Relaxed structures: P63/mmc Pr(0001) on Fm-3m CaF2(111)

1 cell of Pr(0001) on 1 of CaF2(111), with [2-1-10] along [10-1]; the film is strained by +3.0% and +3.0% in the plane and −3.1% along its normal. The learned potential PET-MAD placed the film on the substrate, for up to three pairs of terminations. DFT then relaxed up to 6 Å on each side of the interface, with the rest of the substrate held and the rest of the film rigid, and the same atoms of each slab alone.

The interface (6 Ca, 12 F and 4 Pr atoms), relaxed in r2SCAN+rVV10:
22
Lattice="3.8374 0 0 -1.9187 3.3233 0 0 0 43.2" pbc="T T F"
F 0.004 0.002 7.481
Ca 1.921 1.106 8.29
F 0.004 2.216 9.08
F 1.919 1.107 10.623
Ca -0.004 2.215 11.407
F 1.919 3.322 12.195
F 0 2.216 13.766
Ca 0 0 14.55
F 1.919 1.108 15.333
F 0 0 16.899
Ca 1.919 1.108 17.683
F 0 2.216 18.466
F 1.921 1.109 20.029
Ca 0.002 2.217 20.809
F 0.003 0.003 21.593
F 0.005 2.219 23.148
Ca 0.005 0.003 23.934
F 1.925 1.114 24.725
Pr 1.938 1.118 27.266
Pr 0.018 2.221 30.239
Pr 1.928 3.188 33.266
Pr -0.004 2.087 35.98

The slab of Fm-3m CaF2(111) alone (6 Ca and 12 F atoms), relaxed in r2SCAN+rVV10:
18
Lattice="3.8374 0 0 -1.9187 3.3233 0 0 0 30.72" pbc="T T F"
F 0.004 0.002 6.724
Ca 1.921 1.106 7.533
F 0.004 2.216 8.323
F 1.919 1.107 9.866
Ca -0.004 2.215 10.65
F 1.919 3.322 11.438
F 0 2.216 13.009
Ca 0 0 13.793
F 1.919 1.108 14.576
F 0 0 16.143
Ca 1.919 1.108 16.926
F 0 2.216 17.709
F 1.918 1.108 19.274
Ca -0.001 2.216 20.057
F 3.836 0 20.845
F -0.001 2.216 22.387
Ca 3.836 0 23.177
F 1.918 1.108 23.972

The strained slab of P63/mmc Pr(0001) alone (4 Pr atoms), relaxed in r2SCAN+rVV10:
4
Lattice="3.8374 0 0 -1.9187 3.3233 0 0 0 21.6" pbc="T T F"
Pr 0.827 0.669 6.372
Pr 0.84 2.876 9.204
Pr 0.902 0.635 12.307
Pr 0.888 2.857 15.021
